Relaxed structures from a DFT study of an O vacancy holding one H in amorphous InGaZnO4

They can include metastable forms and reference structures, such as a clean host or a free molecule. Learned potentials proposed many of the starting structures, and made any amorphous part.

A periodic cell (24 Ga, 1 H, 24 In, 95 O and 24 Zn atoms, charge -1), relaxed in HSE06:
168
Lattice="12.9318 0 0 0 12.9318 0 0 0 12.9318" pbc="T T T"
O 10.517 7.743 0.062
O 4.466 8.748 0.226
Zn 2.708 9.682 0.236
O 0.137 6.317 0.417
In 6.301 7.214 0.382
Zn 11.155 5.908 0.545
O 1.901 11.66 0.466
O 2.7 1.482 0.604
O 7.826 5.759 0.64
Ga 3.277 5.404 0.717
O 5.375 1.054 0.832
Ga 1.441 2.779 0.995
In 11.843 0.462 1.087
O 1.1 9.225 1.108
In 5.653 10.254 1.114
Ga 0.177 10.893 1.059
O 4.904 5.863 1.358
Ga 0.593 7.581 1.636
Ga 8.74 11.636 1.575
O 8.636 3.351 1.801
O 2.202 4.257 1.785
Zn 10.413 8.572 1.785
Zn 2.814 12.749 1.776
O 6.782 8.682 1.892
O 0.069 2.08 1.96
O 6.936 11.768 1.977
O 10.783 5.361 2.321
O 4.184 11.346 2.347
O 9.817 0.06 2.358
O 9.595 10.235 2.423
In 8.745 5.401 2.491
O 1.963 6.659 2.488
O 12.198 8.081 2.85
In 5.535 0.153 2.903
O 12.642 10.991 2.853
In 8.941 1.788 3.082
Zn 5.362 5.38 3.1
O 9.324 7.472 3.125
O 3.077 0.784 3.377
O 6.841 1.654 3.375
Ga 1.419 5.006 3.364
In 7.975 8.99 3.549
Zn 10.876 11.476 3.519
Ga 12.799 2.268 3.788
O 7.166 5.042 3.834
O 2.473 9.1 3.809
Zn 0.473 9.544 3.848
Ga 2.94 7.37 3.893
Zn 3.194 2.622 3.973
O 10.988 2.551 4.001
In 11.125 6.588 3.985
Ga 3.71 10.515 3.965
O 1.373 3.291 4.124
O 4.592 3.855 4.132
O 4.692 6.938 4.104
O 12.821 5.431 4.399
O 5.296 9.719 4.367
O 0.253 0.716 4.689
In 6.471 3.145 4.774
Ga 2.008 0.241 4.916
O 2.367 5.825 4.907
O 5.351 12.478 4.932
O 8.194 10.353 5.024
O 9.503 5.224 5.055
O 2.606 11.464 5.077
O 8.596 2.405 5.193
Ga 10.117 3.457 5.308
O 7.223 7.611 5.274
Ga 5.421 8.215 5.408
O 10.684 11.924 5.358
Ga 7.645 5.793 5.577
Zn 6.458 11.024 5.61
O 0.323 9.491 5.75
Zn 4.242 5.56 5.751
O 3.031 1.517 5.853
Ga 0.86 5.383 6
O 11.278 7.172 6.008
Zn 12.134 12.826 6.242
O 6.151 4.835 6.268
Ga 9.382 11.085 6.405
In 4.795 0.592 6.601
O 6.234 2.132 6.646
O 4.306 7.403 6.621
Zn 1.611 10.697 6.613
Zn 8.054 1.263 6.688
Ga 12.657 8.145 6.755
O 7.805 12.235 6.792
O 0.603 3.786 6.862
O 5.974 9.498 6.947
O 10.625 3.693 7.012
O 1.014 12.542 7.022
O 3.412 4.541 7.246
In 10.334 5.781 7.197
In 7.808 8.435 7.242
O 9.573 9.367 7.203
O 8.345 6.235 7.336
O 0.773 6.641 7.313
In 2.329 2.733 7.354
In 5.294 3.731 7.94
O 11.764 1.018 8.034
In 4.245 8.819 8.13
O 2.489 9.903 8.084
O 10.212 11.628 8.086
O 4.122 1.947 8.313
In 12.181 3.144 8.329
O 5.169 12.424 8.302
O 12.343 8.61 8.487
O 8.553 1.186 8.668
Zn 2.798 5.761 8.749
Zn 10.757 9.818 8.774
In 7.18 12.332 8.809
Ga 10.247 0.325 8.871
In 0.664 0.075 9.004
O 11.304 5.371 8.98
O 1.261 2.29 9.086
O 7.113 7.842 9.085
Zn 12.756 6.644 9.186
Zn 7.568 5.974 9.28
O 3.07 7.499 9.365
O 6.595 4.223 9.476
In 1.192 9.408 9.644
O 12.895 11.109 9.648
Ga 4.455 0.694 9.683
O 3.924 4.396 9.773
Zn 7.434 2.453 10.013
O 5.05 9.354 10.046
O 7.658 10.772 9.993
O 11.261 2.944 10.138
O 1.199 5.275 10.197
O 3.098 12.375 10.154
Ga 6.857 9.145 10.35
O 6.304 0.786 10.373
Ga 10.22 4.615 10.473
O 9.02 6.001 10.532
O 10.149 9.315 10.599
In 2.266 3.421 10.678
O 10.243 12.772 10.672
O 0.193 7.803 10.846
Zn 4.098 10.856 10.845
O 0.325 0.507 11.064
O 3.657 1.735 11.127
O 8.851 3.221 11.125
Ga 5.193 4.625 11.084
In 3.923 7.834 11.232
O 2.583 9.604 11.229
Zn 9.255 10.93 11.162
Zn 12.034 11.901 11.238
O 5.475 6.381 11.469
Zn 9.144 7.666 11.543
Zn 9.547 1.336 11.731
Ga 0.973 6.361 11.713
Zn 11.68 8.811 11.768
In 2.165 0.211 11.867
Ga 11.97 3.034 11.861
O 11.239 4.735 11.999
O 7.417 8.498 11.961
O 6.043 3.279 12.066
O 0.828 3.165 12.226
O 5.312 11.396 12.3
O 3.621 3.994 12.444
O 2.637 6.629 12.437
In 6.677 12.922 12.43
H 8.011 1.349 12.553
O 11.965 10.542 12.593
O 8.503 11.768 12.712
Ga 4.452 2.3 12.766
O 10.949 1.923 12.869
In 7.884 3.796 12.885

A periodic cell (24 Ga, 24 In, 96 O and 24 Zn atoms), relaxed in r2SCAN:
168
Lattice="12.9318 0 0 0 12.9318 0 0 0 12.9318" pbc="T T T"
O 11.248 1.702 0.063
O 0.109 6.208 0.256
O 4.439 8.811 0.271
Zn 2.769 9.894 0.317
Zn 11.15 5.968 0.455
In 6.169 7.315 0.506
O 7.884 5.876 0.574
O 1.709 11.724 0.572
O 2.421 1.532 0.69
O 5.32 1.179 0.796
Ga 1.425 3.049 0.848
Ga 3.204 5.524 0.882
O 1.108 9.102 0.884
Ga 0.145 10.703 0.98
In 5.644 10.345 1.108
O 4.913 5.859 1.391
In 10.972 3.194 1.536
Ga 0.601 7.495 1.503
Ga 8.702 11.666 1.569
O 8.811 3.239 1.746
Zn 10.443 8.616 1.664
O 6.862 11.992 1.773
O 0.049 3.583 1.947
O 2.551 4.106 1.918
O 6.618 8.708 2.007
Zn 1.697 0.196 2.07
O 9.307 10.059 2.08
O 10.707 5.256 2.218
O 4.107 11.215 2.292
O 9.676 0.082 2.378
O 1.909 6.48 2.353
O 12.812 0.755 2.473
In 8.635 5.413 2.494
O 12.162 7.993 2.677
O 12.561 10.911 2.7
In 5.11 0.16 2.848
O 9.341 7.412 3.035
In 8.499 1.573 3.071
Zn 5.257 5.29 3.143
Ga 1.157 4.723 3.167
Zn 11.436 12.401 3.339
O 3.013 0.731 3.396
O 6.484 1.706 3.356
In 8.026 8.98 3.485
O 2.343 8.965 3.665
Ga 12.853 2.059 3.776
O 11.037 2.64 3.763
O 7.1 4.981 3.81
Ga 2.828 7.233 3.838
Zn 0.38 9.54 3.772
Zn 3.161 2.586 3.919
In 11.095 6.566 3.931
Ga 3.577 10.398 3.869
O 4.616 6.899 4.101
O 1.346 3.181 4.22
O 4.5 3.868 4.287
O 12.751 5.394 4.355
O 5.129 9.685 4.513
In 6.378 3.119 4.881
O 2.329 5.777 4.897
O 8.156 10.439 4.873
O 2.424 11.364 4.927
O 5.321 12.448 4.917
O 9.484 5.157 4.957
O 8.591 2.309 5.119
Ga 1.906 0.166 5.226
O 0.2 0.854 5.151
Ga 10.122 3.385 5.168
O 7.249 7.58 5.25
O 10.723 12.081 5.152
Ga 5.415 8.116 5.388
Ga 7.655 5.757 5.569
Zn 6.407 10.97 5.553
O 0.252 9.48 5.661
Zn 4.191 5.492 5.75
O 3.077 1.459 5.906
Ga 0.842 5.364 5.922
O 11.168 7.19 5.961
Ga 9.429 11.143 6.147
O 6.205 4.796 6.301
Zn 1.636 10.537 6.541
Zn 12.058 12.68 6.457
In 4.829 0.53 6.624
Zn 8.101 1.206 6.7
O 6.288 2.053 6.717
O 4.447 7.288 6.725
Ga 12.573 8.152 6.682
O 7.843 12.187 6.779
O 10.698 3.635 6.897
O 0.651 3.848 6.935
O 6.086 9.485 7.002
O 1.144 12.404 7.041
O 9.584 9.478 7.08
In 10.403 5.695 7.158
O 0.666 6.646 7.222
In 2.381 2.768 7.319
O 3.491 4.547 7.329
O 8.423 6.196 7.317
In 7.886 8.403 7.264
O 10.552 11.721 7.781
In 5.404 3.701 8.048
O 2.594 9.921 8.033
In 4.343 8.832 8.118
O 11.912 1.001 8.192
In 12.225 3.07 8.294
O 4.143 1.97 8.373
O 12.391 8.675 8.421
O 5.106 12.351 8.353
Zn 10.807 9.905 8.607
O 8.636 1.065 8.666
Zn 2.955 5.828 8.738
In 7.142 12.214 8.781
Ga 10.334 0.254 8.862
In 0.954 0.042 9.028
O 1.331 2.268 9.096
O 11.286 5.444 9.097
Zn 12.842 6.684 9.093
Zn 7.7 5.797 9.223
O 7.371 7.719 9.182
O 7.003 3.959 9.309
O 3.014 7.584 9.398
In 1.302 9.367 9.6
Ga 4.463 0.724 9.722
O 0.206 11.147 9.687
O 4.128 4.497 9.819
Zn 7.59 2.238 10.002
O 5.15 9.347 10.046
O 7.703 10.714 10.019
O 1.298 5.321 10.09
O 11.335 2.978 10.217
O 3.002 12.472 10.159
O 6.277 0.701 10.362
Ga 6.967 9.047 10.388
O 10.317 9.576 10.429
In 2.363 3.462 10.599
Ga 10.518 4.624 10.628
O 10.409 12.689 10.638
O 8.851 5.453 10.807
O 0.203 7.82 10.797
Zn 4.161 10.921 10.755
O 0.313 0.567 11.139
O 3.699 1.785 11.212
Zn 9.278 10.963 11.169
Zn 12.084 11.757 11.154
In 3.904 7.974 11.275
O 2.634 9.747 11.255
Ga 5.052 4.834 11.369
O 5.488 6.567 11.517
Ga 12.319 2.139 11.583
Ga 1.064 6.392 11.612
Zn 11.585 8.812 11.615
O 8.276 1.99 11.827
In 2.237 0.223 12.011
O 0.795 3.265 12.047
Zn 8.807 7.11 12.016
O 7.46 8.492 12.065
Zn 9.761 0.807 12.202
O 6.065 3.56 12.202
O 5.281 11.478 12.251
In 6.639 0.126 12.445
O 3.549 4.11 12.458
O 10.496 4.373 12.486
O 2.657 6.674 12.46
In 8.144 3.929 12.622
O 11.82 10.569 12.624
O 8.622 12.128 12.655
Ga 4.53 2.488 12.777
O 10.483 7.701 12.861

A periodic cell (24 Ga, 1 H, 24 In, 95 O and 24 Zn atoms, charge +1), relaxed in r2SCAN:
168
Lattice="12.9318 0 0 0 12.9318 0 0 0 12.9318" pbc="T T T"
O 11.163 1.637 0.026
Zn 2.963 10.227 0.128
O 0.164 6.351 0.35
O 4.553 8.9 0.273
Zn 11.164 6.12 0.449
In 6.373 7.241 0.357
O 2.74 1.6 0.588
O 1.613 11.953 0.592
O 5.48 1 0.705
O 7.894 5.749 0.678
Ga 3.267 5.545 0.808
Ga 1.489 2.912 0.889
O 1.341 9.3 0.986
Ga 0.231 10.799 1.06
O 4.974 5.866 1.309
In 11.04 3.265 1.359
Ga 0.78 7.663 1.51
Ga 8.613 11.694 1.591
Zn 10.554 8.727 1.709
In 5.617 10.036 1.695
O 8.938 3.252 1.78
O 2.285 4.293 1.812
O 0.02 2.596 1.934
Zn 2.656 12.904 1.869
O 6.895 8.456 2.019
O 10.887 5.253 2.208
O 6.875 11.681 2.229
O 9.545 10.245 2.317
O 3.98 11.304 2.283
O 9.676 0.029 2.439
O 2.081 6.688 2.42
In 8.783 5.429 2.536
O 12.317 8.107 2.721
O 12.569 11.009 2.77
In 5.449 0.242 2.851
O 9.525 7.441 3.024
Zn 5.386 5.393 3.066
In 8.793 1.666 3.201
O 3.457 0.898 3.264
O 6.739 1.8 3.318
Ga 1.503 4.994 3.373
Zn 10.898 11.705 3.412
In 8.186 8.941 3.551
Ga 12.883 2.295 3.774
O 11.04 2.685 3.835
O 7.177 5.022 3.804
Zn 0.418 9.596 3.826
In 11.247 6.605 3.913
Ga 2.961 7.43 3.895
O 2.397 9.141 3.916
Zn 3.244 2.606 4.007
O 4.721 6.981 4.016
Ga 3.621 10.594 3.982
O 1.45 3.299 4.208
O 4.555 3.966 4.237
O 5.253 9.725 4.158
O 12.871 5.435 4.363
O 0.203 0.66 4.488
In 6.438 3.183 4.832
O 9.54 5.228 4.924
O 2.395 5.881 4.892
O 5.37 12.447 4.9
O 8.204 10.294 5.039
O 8.655 2.376 5.228
Ga 10.162 3.475 5.242
O 7.283 7.599 5.223
O 2.63 11.539 5.18
Ga 1.725 0.192 5.317
Ga 5.466 8.239 5.285
O 10.588 11.976 5.27
Zn 6.488 11.039 5.519
Ga 7.714 5.788 5.558
Zn 4.294 5.554 5.713
O 0.227 9.63 5.738
O 2.935 1.485 5.888
O 11.231 7.237 5.949
Ga 0.902 5.474 5.988
O 6.243 4.851 6.291
Ga 9.359 11.089 6.358
In 4.759 0.563 6.548
O 4.324 7.431 6.516
Zn 11.89 12.563 6.513
O 6.257 2.074 6.634
Zn 1.656 10.603 6.631
Zn 8.07 1.237 6.725
Ga 12.568 8.247 6.712
O 5.987 9.502 6.828
O 7.809 12.195 6.811
O 10.718 3.747 6.941
O 0.66 3.911 6.898
O 0.871 12.492 6.938
In 10.43 5.805 7.218
O 0.741 6.784 7.24
In 7.815 8.424 7.217
O 3.532 4.629 7.29
O 8.442 6.255 7.314
O 9.543 9.447 7.286
In 2.399 2.866 7.353
O 10.482 11.726 7.913
In 5.435 3.749 8.011
In 4.316 8.778 8.081
O 11.805 1.084 8.171
O 2.605 10.028 8.163
O 4.167 2.023 8.26
In 12.225 3.198 8.339
O 5.071 12.392 8.3
O 12.318 8.693 8.463
O 8.554 1.091 8.693
Zn 3.03 5.805 8.805
Zn 10.755 9.911 8.79
In 7.096 12.285 8.809
Ga 10.265 0.32 8.933
In 0.779 0.144 8.991
O 11.437 5.371 9.041
O 1.275 2.376 9.082
Zn 12.919 6.652 9.108
O 7.108 7.777 9.075
Zn 7.684 5.89 9.25
O 6.947 4.061 9.366
O 3.106 7.563 9.383
Ga 4.39 0.77 9.619
In 1.145 9.4 9.593
O 0.036 11.192 9.657
O 2.75 12.677 9.743
O 4.105 4.436 9.814
O 5.05 9.494 10.001
O 7.655 10.767 10.038
Zn 7.494 2.297 10.062
O 11.349 3.009 10.243
O 1.313 5.355 10.159
Zn 3.686 10.959 10.188
Ga 6.848 9.114 10.332
O 6.204 0.642 10.415
Ga 10.524 4.66 10.638
O 9.117 5.859 10.591
O 10.159 9.398 10.603
In 2.321 3.482 10.665
O 10.331 12.656 10.683
O 0.166 7.815 10.807
O 0.313 0.606 11.137
O 3.704 1.803 11.102
O 2.493 9.688 11.173
Zn 9.202 10.976 11.245
Zn 12.084 11.881 11.243
In 3.921 8.042 11.301
Ga 5.065 4.771 11.351
O 8.671 2.424 11.54
O 5.474 6.53 11.465
Zn 9.201 7.664 11.454
Ga 12.276 2.145 11.609
Ga 1.069 6.439 11.669
Zn 11.721 8.918 11.715
In 2.328 0.207 11.864
O 7.513 8.482 11.916
O 4.014 11.848 12.005
O 0.776 3.229 12.141
Zn 9.574 0.849 12.191
O 6.043 3.442 12.181
In 6.086 12.445 12.294
O 3.574 4.09 12.463
O 10.647 4.506 12.48
O 2.681 6.742 12.464
O 11.917 10.627 12.671
H 6.333 10.744 12.729
O 8.527 12.17 12.721
Ga 4.524 2.336 12.763
In 8.043 3.874 12.789
O 10.551 7.861 12.926

A periodic cell (24 Ga, 1 H, 24 In, 95 O and 24 Zn atoms, charge +1), relaxed in HSE06:
168
Lattice="12.9318 0 0 0 12.9318 0 0 0 12.9318" pbc="T T T"
O 10.553 7.871 0.008
Zn 2.976 10.243 0.152
O 4.611 8.939 0.272
O 0.212 6.424 0.35
In 6.391 7.239 0.356
Zn 11.225 6.152 0.456
O 2.714 1.636 0.594
O 1.55 12.036 0.624
O 5.456 1.018 0.694
O 7.865 5.687 0.678
Ga 3.262 5.577 0.822
Ga 1.469 2.957 0.867
O 1.371 9.347 1.04
Ga 0.232 10.827 1.073
In 11.035 3.308 1.276
O 4.975 5.877 1.312
Ga 0.816 7.701 1.537
Ga 8.594 11.66 1.592
Zn 10.566 8.728 1.727
O 8.959 3.242 1.783
O 2.258 4.332 1.8
In 5.566 9.966 1.819
O 12.923 2.668 1.906
Zn 2.664 12.925 1.883
O 6.899 8.426 2.044
O 6.807 11.654 2.117
O 10.876 5.256 2.196
O 9.511 10.215 2.331
O 3.917 11.253 2.287
O 2.098 6.708 2.446
In 8.791 5.437 2.519
O 9.618 12.924 2.487
O 12.322 8.087 2.733
In 5.496 0.257 2.845
O 12.514 10.965 2.765
O 9.531 7.423 3.044
Zn 5.396 5.406 3.071
O 3.543 0.923 3.23
In 8.852 1.679 3.226
O 6.795 1.803 3.302
Ga 1.503 4.997 3.379
Zn 10.873 11.698 3.429
In 8.201 8.914 3.567
Ga 12.884 2.288 3.727
O 7.201 5.025 3.793
Zn 0.381 9.586 3.844
O 11.041 2.651 3.87
In 11.25 6.587 3.918
Ga 2.955 7.422 3.943
Zn 3.244 2.605 4.002
O 4.717 6.98 4.033
O 2.369 9.124 3.979
Ga 3.571 10.583 3.99
O 1.447 3.293 4.18
O 4.576 3.959 4.226
O 5.212 9.715 4.151
O 0.297 0.631 4.328
O 12.88 5.442 4.365
In 6.452 3.182 4.808
O 9.551 5.216 4.932
O 2.396 5.863 4.905
O 5.409 12.466 4.887
O 8.184 10.307 5.005
O 8.664 2.373 5.243
O 7.281 7.594 5.238
O 2.655 11.56 5.213
Ga 1.707 0.195 5.326
Ga 10.169 3.468 5.257
Ga 5.467 8.239 5.294
O 10.588 11.946 5.295
Zn 6.481 11.041 5.54
Ga 7.731 5.782 5.556
Zn 4.313 5.552 5.719
O 0.203 9.643 5.756
O 2.925 1.483 5.893
Ga 0.897 5.476 5.994
O 11.253 7.213 5.954
O 6.267 4.838 6.276
Ga 9.328 11.074 6.351
In 4.754 0.568 6.52
O 4.311 7.448 6.513
O 6.241 2.076 6.599
Zn 1.652 10.605 6.63
Zn 11.86 12.473 6.592
Zn 8.045 1.226 6.727
Ga 12.57 8.245 6.721
O 5.982 9.489 6.824
O 7.801 12.184 6.824
O 10.736 3.756 6.944
O 0.679 3.914 6.904
O 0.849 12.507 6.93
In 10.438 5.803 7.224
O 0.753 6.795 7.233
In 7.794 8.4 7.236
In 2.417 2.878 7.349
O 3.57 4.619 7.298
O 8.459 6.252 7.311
O 9.511 9.427 7.255
O 10.459 11.699 7.93
In 5.458 3.731 7.996
In 4.307 8.781 8.086
O 11.793 1.066 8.184
O 2.58 9.99 8.16
O 4.171 2.033 8.252
In 12.225 3.176 8.319
O 5.07 12.417 8.264
O 12.317 8.706 8.463
O 8.538 1.068 8.703
Zn 3.076 5.798 8.82
Zn 10.701 9.861 8.778
In 7.069 12.273 8.817
Ga 10.252 0.302 8.939
In 0.791 0.159 8.99
O 11.47 5.382 9.018
O 1.279 2.38 9.06
Zn 0.016 6.656 9.107
O 7.089 7.76 9.077
O 6.968 4.032 9.334
Zn 7.704 5.871 9.257
O 3.188 7.547 9.399
Ga 4.374 0.781 9.606
In 1.132 9.432 9.607
O 0.068 11.223 9.66
O 4.107 4.414 9.827
O 2.755 12.676 9.75
O 7.718 10.717 9.931
O 5.059 9.524 9.994
Zn 7.525 2.286 10.064
O 11.327 3.013 10.205
O 1.344 5.384 10.177
Zn 3.671 10.962 10.236
Ga 6.854 9.119 10.321
O 6.161 0.623 10.411
Ga 10.57 4.696 10.621
O 9.169 5.884 10.556
O 10.163 9.384 10.606
In 2.307 3.491 10.653
O 10.33 12.654 10.679
O 0.186 7.837 10.794
O 0.305 0.63 11.115
O 3.66 1.803 11.102
O 2.497 9.667 11.183
Zn 9.186 10.965 11.241
Zn 12.081 11.895 11.236
In 3.953 8.065 11.308
Ga 5.006 4.789 11.382
Zn 9.216 7.671 11.446
O 5.469 6.528 11.489
Ga 12.261 2.169 11.576
O 8.605 2.398 11.619
Ga 1.108 6.489 11.669
Zn 11.721 8.921 11.724
In 2.282 0.232 11.877
O 7.51 8.466 11.901
O 0.776 3.223 12.109
O 3.928 11.857 12.062
Zn 9.576 0.826 12.206
O 5.959 3.441 12.206
In 5.991 12.451 12.305
O 10.845 4.547 12.427
O 3.522 4.115 12.467
O 2.71 6.787 12.478
H 6.407 10.786 12.463
O 11.963 10.626 12.655
O 8.623 12.121 12.746
Ga 4.454 2.335 12.768
O 11.162 1.659 12.93
In 7.89 3.766 12.896

A periodic cell (24 Ga, 1 H, 24 In, 95 O and 24 Zn atoms, charge +1), relaxed in r2SCAN:
168
Lattice="12.9318 0 0 0 12.9318 0 0 0 12.9318" pbc="T T T"
O 11.18 1.581 0.062
O 4.594 8.588 0.143
Zn 2.736 9.034 0.176
O 0.134 6.276 0.348
Zn 11.121 6.038 0.398
In 6.396 7.186 0.374
In 7.369 3.594 0.473
O 1.575 11.93 0.502
O 2.695 1.541 0.634
Ga 3.31 5.472 0.68
O 7.869 5.655 0.694
O 5.401 1.104 0.771
Ga 1.455 2.89 0.914
O 1.101 9.162 1.019
Ga 0.193 10.806 1.012
In 5.526 10.157 1.188
O 4.922 5.94 1.319
In 10.993 3.201 1.452
Ga 8.677 11.687 1.535
Ga 0.564 7.521 1.62
H 6.085 3.557 1.716
Zn 10.43 8.622 1.704
O 2.312 4.279 1.764
O 6.838 11.791 1.775
Zn 2.644 12.749 1.818
O 8.935 3.132 1.941
O 6.792 8.659 1.913
O 0.004 2.587 1.979
O 10.839 5.261 2.231
O 9.534 10.229 2.27
O 4.095 11.33 2.33
O 2 6.67 2.413
O 9.704 12.901 2.468
In 8.768 5.437 2.554
O 12.187 8.091 2.793
O 12.606 11.02 2.751
In 5.393 0.136 2.882
Zn 5.403 5.266 2.988
O 9.411 7.46 3.061
In 8.803 1.538 3.328
Ga 1.505 4.982 3.334
O 3.14 0.762 3.368
Zn 10.898 11.61 3.446
O 6.734 1.577 3.472
In 8.041 9.002 3.52
Ga 12.892 2.328 3.827
O 7.185 4.997 3.843
Ga 2.991 7.371 3.834
O 2.475 9.095 3.754
Zn 0.493 9.611 3.799
O 11.047 2.638 3.909
Zn 3.273 2.59 3.969
In 11.181 6.583 3.97
O 4.743 6.886 4.036
Ga 3.713 10.515 3.99
O 1.491 3.295 4.183
O 4.592 3.891 4.185
O 12.855 5.389 4.319
O 5.306 9.688 4.337
O 0.258 0.711 4.599
In 6.455 3.142 4.832
O 9.548 5.231 4.949
O 2.392 5.852 4.852
O 8.228 10.443 4.94
O 5.268 12.373 4.931
Ga 1.999 0.238 4.959
O 2.522 11.436 5.02
O 7.305 7.602 5.239
O 8.617 2.383 5.26
Ga 10.141 3.469 5.27
Ga 5.479 8.149 5.328
O 10.668 12.032 5.31
Ga 7.689 5.775 5.574
Zn 6.482 11.006 5.594
Zn 4.278 5.513 5.66
O 0.278 9.555 5.69
O 3.057 1.505 5.84
Ga 0.884 5.399 5.956
O 11.352 7.145 5.991
Zn 12.111 12.881 6.225
O 6.204 4.825 6.291
Ga 9.393 11.139 6.365
In 4.801 0.548 6.612
O 4.384 7.369 6.587
Zn 1.571 10.709 6.586
O 6.235 2.101 6.689
Ga 12.715 8.165 6.706
Zn 8.074 1.311 6.82
O 0.567 3.807 6.817
O 7.795 12.253 6.807
O 6.066 9.482 6.936
O 1.015 12.6 6.937
O 10.554 3.654 7.001
O 9.618 9.403 7.125
O 3.423 4.528 7.16
In 10.416 5.762 7.234
O 0.926 6.713 7.237
In 7.877 8.401 7.248
In 2.295 2.75 7.307
O 8.412 6.21 7.324
In 5.31 3.716 7.949
In 4.278 8.88 8.023
O 2.538 9.998 8.04
O 11.779 1.08 8.068
O 10.248 11.661 8.062
O 4.083 1.931 8.319
O 5.138 12.384 8.344
In 12.128 3.277 8.39
O 12.409 8.674 8.44
Zn 2.842 5.841 8.53
Zn 10.769 9.822 8.701
O 8.536 1.173 8.77
O 11.58 5.338 8.849
In 7.168 12.32 8.836
In 0.703 0.137 8.943
Ga 10.255 0.36 8.883
O 1.221 2.343 9.085
Zn 12.869 6.685 9.122
O 7.469 7.823 9.204
Zn 7.744 5.88 9.284
O 3.075 7.545 9.254
O 6.701 4.181 9.477
In 1.259 9.416 9.603
Ga 4.391 0.668 9.683
O 3.989 4.474 9.667
O 0.113 11.193 9.695
O 5.133 9.332 9.975
O 1.286 5.366 10.174
O 7.615 10.845 10.167
O 2.992 12.367 10.152
Zn 7.313 2.408 10.287
O 11.144 2.88 10.258
Ga 6.935 9.131 10.382
O 6.244 0.686 10.457
O 10.161 9.356 10.546
In 2.309 3.522 10.612
O 9.157 5.703 10.622
O 10.329 12.727 10.668
O 0.196 7.869 10.83
Zn 4.028 10.802 10.801
Ga 5.286 4.627 10.96
O 0.216 0.641 11.06
O 3.586 1.746 11.101
Ga 9.943 4.113 11.099
In 4.066 7.75 11.062
Zn 9.312 11.018 11.092
O 2.626 9.513 11.224
Zn 12.062 11.887 11.219
O 5.613 6.356 11.396
Zn 9.178 7.559 11.422
Ga 12.226 2.219 11.628
O 8.655 2.76 11.715
Ga 1.02 6.434 11.669
Zn 11.689 8.897 11.701
In 2.124 0.283 11.872
O 5.968 3.152 11.855
O 7.536 8.468 11.982
Zn 9.612 0.989 12.097
O 0.827 3.141 12.126
O 5.107 11.269 12.338
O 3.614 4.073 12.376
O 2.664 6.781 12.442
In 6.466 12.754 12.434
O 10.982 4.321 12.573
O 11.862 10.634 12.641
Ga 4.394 2.338 12.73
O 8.556 12.284 12.66
O 10.532 7.794 12.904
